Relaxed structures: Immm Na2PtO2(001) on F-43m AlP(110)

3 cells of Na2PtO2(001) on 2 of AlP(110), with [110] along [001]; the film is strained by +0.6% and −1.7% in the plane and +0.5% along its normal. The learned potential PET-MAD placed the film on the substrate, for up to three pairs of terminations. DFT then relaxed up to 6 Å on each side of the interface, with the rest of the substrate held and the rest of the film rigid, and the same atoms of each slab alone.

The interface (20 Al, 24 Na, 24 O, 20 P and 12 Pt atoms), relaxed in r2SCAN+rVV10:
100
Lattice="0 5.4636 0 -7.7267 0 0 0 0 51.2" pbc="T T F"
P -3.868 1.223 6.846
P -0.005 1.223 6.846
Al -5.799 2.326 7.454
Al -1.936 2.326 7.454
Al -3.864 0.003 8.868
Al -0.001 0.003 8.868
P -5.797 4.099 8.963
P -1.934 4.099 8.963
P -3.863 1.342 10.862
P 0 1.342 10.862
Al -5.794 2.717 10.9
Al -1.93 2.717 10.9
Al -3.863 0 12.808
Al 0 0 12.808
P -5.795 4.098 12.808
P -1.932 4.098 12.808
P -3.863 1.366 14.74
P 0 1.366 14.74
Al -5.795 2.732 14.74
Al -1.932 2.732 14.74
Al -3.863 0 16.672
Al 0 0 16.672
P -5.795 4.098 16.672
P -1.932 4.098 16.672
P -3.863 1.366 18.603
P 0 1.366 18.603
Al -5.795 2.732 18.603
Al -1.932 2.732 18.603
Al -0.003 5.444 20.51
Al -3.856 5.456 20.525
P -5.788 4.083 20.553
P -1.934 4.072 20.565
P -7.722 1.388 22.429
P -3.856 1.37 22.472
Al -5.787 2.748 22.53
Al -1.926 2.76 22.565
Al -3.862 5.022 23.93
Al -7.721 5.083 23.908
P -5.811 3.954 24.566
P -1.906 3.982 24.603
Na -5.116 2.128 26.931
Na -7.64 3.86 27.049
Na -2.449 0.22 27.121
O -6.405 0.303 27.434
O -3.826 3.917 27.443
O -1.241 2.08 27.453
Pt -7.68 1.193 28.729
Pt -2.529 3.015 28.715
Pt -5.108 4.838 28.707
O -6.381 0.286 30.031
O -1.246 2.108 30.036
O -3.817 3.937 30.021
Na -2.531 0.29 30.385
Na -5.104 2.113 30.356
Na -7.68 3.931 30.373
Na -5.103 4.842 31.749
Na -7.675 1.198 31.751
Na -2.53 3.022 31.751
O -3.817 1.202 32.101
O -6.391 3.022 32.101
O -1.24 4.843 32.102
Pt -2.53 0.289 33.41
Pt -5.105 2.11 33.41
Pt -7.681 3.931 33.41
O -3.818 1.197 34.729
O -6.394 3.018 34.729
O -1.242 4.839 34.729
Na -7.682 1.198 35.067
Na -2.531 3.019 35.067
Na -5.107 4.84 35.067
Na -2.531 0.287 36.451
Na -5.107 2.108 36.451
Na -7.682 3.93 36.451
O -6.394 0.286 36.789
O -1.242 2.107 36.789
O -3.818 3.928 36.789
Pt -7.681 1.2 38.108
Pt -2.53 3.021 38.108
Pt -5.105 4.842 38.108
O -6.394 0.286 39.427
O -1.242 2.107 39.427
O -3.818 3.929 39.427
Na -2.528 0.285 39.794
Na -5.104 2.107 39.794
Na -7.679 3.928 39.794
Na -7.684 1.199 41.137
Na -2.532 3.02 41.137
Na -5.108 4.841 41.137
O -3.816 1.195 41.535
O -6.392 3.017 41.535
O -1.24 4.838 41.535
Pt -2.524 0.293 42.858
Pt -5.099 2.114 42.858
Pt -7.675 3.935 42.858
O -3.803 1.214 44.152
O -6.378 3.035 44.152
O -1.227 4.856 44.152
Na -7.676 1.222 44.344
Na -2.525 3.043 44.344
Na -5.101 4.864 44.344

The strained slab of Immm Na2PtO2(001) alone (24 Na, 24 O and 12 Pt atoms), relaxed in r2SCAN+rVV10:
60
Lattice="0 5.4636 0 -7.7267 0 0 0 0 30.24" pbc="T T F"
Na -2.519 0.312 6.563
Na -5.095 2.133 6.56
Na -7.671 3.955 6.564
O -6.378 0.31 6.731
O -1.227 2.131 6.731
O -3.803 3.952 6.731
Pt -7.672 1.212 8.035
Pt -2.521 3.034 8.035
Pt -5.096 4.855 8.035
O -6.391 0.293 9.358
O -1.24 2.114 9.358
O -3.815 3.935 9.358
Na -2.527 0.293 9.75
Na -5.102 2.114 9.749
Na -7.678 3.935 9.75
Na -7.678 1.202 11.088
Na -2.527 3.024 11.088
Na -5.103 4.845 11.088
O -3.815 1.202 11.46
O -6.39 3.023 11.46
O -1.239 4.845 11.46
Pt -2.53 0.288 12.77
Pt -5.105 2.109 12.77
Pt -7.681 3.931 12.77
O -3.818 1.196 14.089
O -6.394 3.017 14.089
O -1.243 4.838 14.089
Na -7.682 1.197 14.427
Na -2.531 3.019 14.427
Na -5.107 4.84 14.427
Na -2.531 0.286 15.811
Na -5.107 2.108 15.811
Na -7.682 3.929 15.811
O -6.394 0.285 16.149
O -1.242 2.106 16.149
O -3.818 3.928 16.149
Pt -7.681 1.199 17.468
Pt -2.53 3.02 17.468
Pt -5.105 4.841 17.468
O -6.394 0.285 18.787
O -1.243 2.107 18.787
O -3.818 3.928 18.787
Na -2.528 0.285 19.154
Na -5.104 2.106 19.154
Na -7.679 3.927 19.154
Na -7.684 1.198 20.497
Na -2.533 3.02 20.497
Na -5.108 4.841 20.497
O -3.816 1.195 20.895
O -6.392 3.016 20.895
O -1.241 4.837 20.895
Pt -2.524 0.292 22.218
Pt -5.099 2.113 22.218
Pt -7.675 3.935 22.218
O -3.803 1.213 23.512
O -6.378 3.034 23.512
O -1.227 4.855 23.512
Na -7.677 1.221 23.704
Na -2.526 3.042 23.704
Na -5.101 4.864 23.704
